Relaxed point defects in CaAu2O4 (I41/a)

Each is one defect in a periodic cell, named by the atoms that it adds and removes. Nearby atoms may have rearranged, and its site needn't be the most stable one. Unless it was free, the lattice is the bulk crystal's, which may come from another functional.

One interstitial He atom (Au16Ca8HeO32), relaxed in r2SCAN with the lattice free:
57
Lattice="6.0061 6.0551 0.0194 6.0175 -6.0664 0.0256 -18.0731 0.0222 -10.1616" pbc="T T T"
O -13.289 -2.538 -9.395
O -7.313 -2.374 -9.414
O -10.846 -0.514 -9.392
O -10.814 5.467 -9.396
Ca -12.039 1.535 -8.917
Ca -6.041 1.485 -8.886
O -10.135 -3.205 -8.488
O -14.074 0.101 -8.447
O -8.128 0.284 -8.388
O -10.005 2.764 -8.393
He -8.204 -3.988 -8.203
Au -10.573 -1.468 -7.645
Au -7.533 -1.472 -7.62
Au -4.516 -1.519 -7.603
Au -7.527 4.447 -7.619
O -11.096 0.304 -6.863
O -6.915 -3.217 -6.811
O -5.046 0.263 -6.838
O -6.947 2.698 -6.832
Ca -9.037 1.521 -6.352
Ca -3.023 1.486 -6.209
O -1.768 -0.607 -5.853
O -7.776 -0.54 -5.857
O -4.251 3.604 -5.884
O -4.228 -2.441 -5.835
Au -5.993 -2.993 -5.065
Au -6.008 0.006 -5.085
Au -0.013 -0.002 -5.074
Au -6.005 3.017 -5.092
O -1.759 -3.61 -4.303
O -4.237 0.563 -4.305
O 1.758 0.565 -4.308
O -1.765 2.474 -4.301
Ca -2.992 -1.527 -3.814
Ca 3.002 -1.507 -3.801
O 0.959 -2.766 -3.312
O -0.956 -0.264 -3.317
O 5.065 -0.269 -3.286
O 0.956 3.296 -3.291
Au -1.504 1.514 -2.551
Au 1.5 1.511 -2.553
Au 1.504 -4.541 -2.533
Au 4.508 1.508 -2.528
O 3.952 -2.78 -1.761
O 2.053 -0.259 -1.783
O 3.958 3.295 -1.791
O 8.064 -0.259 -1.745
Ca -0.003 -1.512 -1.288
Ca 6.007 -1.527 -1.255
O 4.776 -5.507 -0.774
O 4.777 0.566 -0.771
O 1.218 2.45 -0.813
O 7.235 2.466 -0.765
Au 2.961 3.084 -0.06
Au 3.005 -3.057 -0.009
Au 3.019 -0.055 -0.027
Au 9.008 0.004 0.011
